Relaxed crystal structures

Li2Tl2GeS4 (C222), relaxed in r2SCAN:
{"group": "C222", "cell": {"a": 5.877, "b": 12.748, "c": 5.852}, "sites": [["Ge", "2a", 0, 0, 0], ["Li", "2b", 0, 0.5, 0], ["Li", "2d", 0, 0, 0.5], ["Tl", "4k", 0.25, 0.25, 0.7736], ["S", "8l", 0.2192, 0.1012, 0.2164]]}

Li2PbGeS3 (R3m), relaxed in r2SCAN:
{"group": "R3m", "cell": {"a": 4.035, "c": 29.876}, "sites": [["S", "3a", 0, 0, 0], ["Pb", "3a", 0, 0, 0.3957], ["S", "3a", 0, 0, 0.7901], ["Ge", "3a", 0, 0, 0.1726], ["S", "3a", 0, 0, 0.5579], ["Li", "3a", 0, 0, 0.9168], ["Li", "3a", 0, 0, 0.6406]]}

KAgHgGeS4 (I-4), relaxed in r2SCAN:
{"group": "I-4", "cell": {"a": 6.746, "c": 8.468}, "sites": [["K", "2a", 0, 0, 0], ["Ge", "2b", 0, 0, 0.5], ["Ag", "2c", 0, 0.5, 0.25], ["Hg", "2d", 0, 0.5, 0.75], ["S", "8g", 0.194, 0.1945, 0.3563]]}

Tl2Ag2GeS4 (C222), relaxed in r2SCAN:
{"group": "C222", "cell": {"a": 6.35, "b": 12.371, "c": 6.298}, "sites": [["Ge", "2a", 0, 0, 0], ["Ag", "2b", 0, 0.5, 0], ["Ag", "2d", 0, 0, 0.5], ["Tl", "4k", 0.25, 0.25, 0.7978], ["S", "8l", 0.2028, 0.1046, 0.2023]]}

LiAgHgGeS4 (Pc), relaxed in r2SCAN:
{"group": "Pc", "cell": {"a": 6.555, "b": 6.815, "c": 10.297, "beta": 129.18}, "sites": [["Ag", "2a", 0, 0.1508, 0], ["Li", "2a", 0.2512, 0.3218, 0.7575], ["Hg", "2a", 0.7393, 0.3188, 0.2488], ["Ge", "2a", 0.5016, 0.1803, 0.5024], ["S", "2a", 0.1752, 0.1909, 0.5148], ["S", "2a", 0.3727, 0.3358, 0.2711], ["S", "2a", 0.6027, 0.1279, 0.9915], ["S", "2a", 0.8547, 0.3226, 0.7308]]}

Ag2CdGeS4 (Pc), relaxed in r2SCAN:
{"group": "Pc", "cell": {"a": 6.637, "b": 6.911, "c": 10.399, "beta": 129.34}, "sites": [["Ag", "2a", 0, 0.1518, 0], ["Ag", "2a", 0.2333, 0.3207, 0.7533], ["Cd", "2a", 0.7327, 0.3168, 0.2414], ["Ge", "2a", 0.4929, 0.1802, 0.4965], ["S", "2a", 0.16, 0.184, 0.4989], ["S", "2a", 0.3752, 0.3287, 0.2674], ["S", "2a", 0.6093, 0.1216, 0.9944], ["S", "2a", 0.8295, 0.3287, 0.7271]]}

Ag2CdGeSeS3 (Pc), relaxed in r2SCAN:
{"group": "Pc", "cell": {"a": 6.75, "b": 6.949, "c": 10.518, "beta": 129.45}, "sites": [["Ag", "2a", 0, 0.1693, 0], ["Ag", "2a", 0.2506, 0.3275, 0.7774], ["Cd", "2a", 0.7295, 0.317, 0.2428], ["Ge", "2a", 0.505, 0.1786, 0.5012], ["Se", "2a", 0.1655, 0.1829, 0.5108], ["S", "2a", 0.3826, 0.3284, 0.2732], ["S", "2a", 0.623, 0.1217, 1.0021], ["S", "2a", 0.8341, 0.3329, 0.7282]]}

NaAg3Hg2Ge2S8 (P-4), relaxed in r2SCAN:
{"group": "P-4", "cell": {"a": 5.969, "c": 10.604}, "sites": [["Na", "1a", 0, 0, 0], ["Ag", "1d", 0.5, 0.5, 0.5], ["Ge", "1b", 0, 0, 0.5], ["Ge", "1c", 0.5, 0.5, 0], ["Ag", "2g", 0, 0.5, 0.2538], ["Hg", "2g", 0, 0.5, 0.7509], ["S", "4h", 0.2807, 0.2869, 0.1192], ["S", "4h", 0.7763, 0.7776, 0.6142]]}

KAg3Hg2Ge2S8 (P-4), relaxed in r2SCAN:
{"group": "P-4", "cell": {"a": 6.253, "c": 9.896}, "sites": [["K", "1a", 0, 0, 0], ["Ag", "1d", 0.5, 0.5, 0.5], ["Ge", "1b", 0, 0, 0.5], ["Ge", "1c", 0.5, 0.5, 0], ["Ag", "2g", 0, 0.5, 0.261], ["Hg", "2g", 0, 0.5, 0.7513], ["S", "4h", 0.2951, 0.3019, 0.1323], ["S", "4h", 0.7826, 0.7804, 0.6152]]}

Ag4HgCdGe2S8 (P-4), relaxed in r2SCAN:
{"group": "P-4", "cell": {"a": 5.803, "c": 10.992}, "sites": [["Hg", "1a", 0, 0, 0], ["Cd", "1d", 0.5, 0.5, 0.5], ["Ag", "1b", 0, 0, 0.5], ["Ag", "1c", 0.5, 0.5, 0], ["Ge", "2g", 0, 0.5, 0.2503], ["Ag", "2g", 0, 0.5, 0.7475], ["S", "4h", 0.2275, 0.2768, 0.1362], ["S", "4h", 0.7246, 0.7764, 0.6343]]}
